Relaxed crystal structures

SrCu2SiTe4 (I-42m), relaxed in HSE06+D3:
{"group": "I-42m", "cell": {"a": 7.088, "c": 8.522}, "sites": [["Cu", "4d", 0, 0.5, 0.25], ["Sr", "2a", 0, 0, 0], ["Si", "2b", 0, 0, 0.5], ["Te", "8i", 0.2037, 0.2037, 0.3358]]}

Li2SrSiTe4 (I-42m), relaxed in HSE06+D3:
{"group": "I-42m", "cell": {"a": 7.322, "c": 8.266}, "sites": [["Li", "4d", 0, 0.5, 0.25], ["Sr", "2a", 0, 0, 0], ["Si", "2b", 0, 0, 0.5], ["Te", "8i", 0.1991, 0.1991, 0.3321]]}

Li2PbSiTe4 (I-42m), relaxed in HSE06+D3:
{"group": "I-42m", "cell": {"a": 7.263, "c": 8.18}, "sites": [["Li", "4d", 0, 0.5, 0.25], ["Pb", "2a", 0, 0, 0], ["Si", "2b", 0, 0, 0.5], ["Te", "8i", 0.2012, 0.2012, 0.3313]]}

KLi2TaTe4 (I-42m), relaxed in HSE06+D3:
{"group": "I-42m", "cell": {"a": 7.476, "c": 8.856}, "sites": [["Li", "4d", 0, 0.5, 0.25], ["K", "2a", 0, 0, 0], ["Ta", "2b", 0, 0, 0.5], ["Te", "8i", 0.2031, 0.2031, 0.3355]]}

Cu2HgSiTe4 (I-42m), relaxed in HSE06+D3:
{"group": "I-42m", "cell": {"a": 6.045, "c": 11.698}, "sites": [["Cu", "4d", 0, 0.5, 0.25], ["Hg", "2a", 0, 0, 0], ["Si", "2b", 0, 0, 0.5], ["Te", "8i", 0.2293, 0.2293, 0.3664]]}

Li2HgSnTe4 (I-42m), relaxed in HSE06+D3:
{"group": "I-42m", "cell": {"a": 6.263, "c": 12.399}, "sites": [["Li", "4d", 0, 0.5, 0.25], ["Hg", "2a", 0, 0, 0], ["Sn", "2b", 0, 0, 0.5], ["Te", "8i", 0.2446, 0.2446, 0.3657]]}

Li2HgGeTe4 (I-42m), relaxed in HSE06+D3:
{"group": "I-42m", "cell": {"a": 6.139, "c": 12.224}, "sites": [["Li", "4d", 0, 0.5, 0.25], ["Hg", "2a", 0, 0, 0], ["Ge", "2b", 0, 0, 0.5], ["Te", "8i", 0.2326, 0.2326, 0.3702]]}
